Relaxed crystal structures

CaCoGeO4 (Pnma), relaxed in r2SCAN+U:
{"group": "Pnma", "cell": {"a": 11.251, "b": 6.399, "c": 5.019}, "sites": [["Ca", "4c", 0.2267, 0.25, 0.4896], ["Co", "4a", 0, 0, 0], ["Ge", "4c", 0.42, 0.25, 0.9239], ["O", "4c", 0.0578, 0.25, 0.7504], ["O", "4c", 0.4202, 0.25, 0.2721], ["O", "8d", 0.1486, 0.5327, 0.2711]]}

MgCoSiO4 (Pnma), relaxed in r2SCAN+U:
{"group": "Pnma", "cell": {"a": 10.2, "b": 6.02, "c": 4.775}, "sites": [["Mg", "4a", 0, 0, 0], ["Co", "4c", 0.2207, 0.25, 0.4885], ["Si", "4c", 0.4054, 0.25, 0.9262], ["O", "4c", 0.0517, 0.25, 0.7264], ["O", "4c", 0.4118, 0.25, 0.2637], ["O", "8d", 0.1631, 0.5334, 0.2769]]}

LiMgAsO4 (Pnma), relaxed in r2SCAN+U:
{"group": "Pnma", "cell": {"a": 10.404, "b": 5.957, "c": 4.865}, "sites": [["Li", "4a", 0, 0, 0], ["Mg", "4c", 0.2257, 0.25, 0.492], ["As", "4c", 0.4063, 0.25, 0.9323], ["O", "4c", 0.0555, 0.25, 0.7046], ["O", "4c", 0.4026, 0.25, 0.2764], ["O", "8d", 0.1701, 0.531, 0.2771]]}

Mg2GeO4 (Pnma), relaxed in r2SCAN+U:
{"group": "Pnma", "cell": {"a": 10.292, "b": 6.023, "c": 4.913}, "sites": [["Mg", "4a", 0, 0, 0], ["Mg", "4c", 0.2243, 0.25, 0.4929], ["Ge", "4c", 0.4053, 0.25, 0.9356], ["O", "4c", 0.06, 0.25, 0.7292], ["O", "4c", 0.4082, 0.25, 0.2883], ["O", "8d", 0.1647, 0.521, 0.2661]]}

LiScGeO4 (Pnma), relaxed in r2SCAN+U:
{"group": "Pnma", "cell": {"a": 10.653, "b": 5.992, "c": 4.963}, "sites": [["Li", "4a", 0, 0, 0], ["Sc", "4c", 0.2285, 0.25, 0.5034], ["Ge", "4c", 0.4105, 0.25, 0.948], ["O", "4c", 0.0585, 0.25, 0.7018], ["O", "4c", 0.4037, 0.25, 0.2953], ["O", "8d", 0.1723, 0.5296, 0.2844]]}
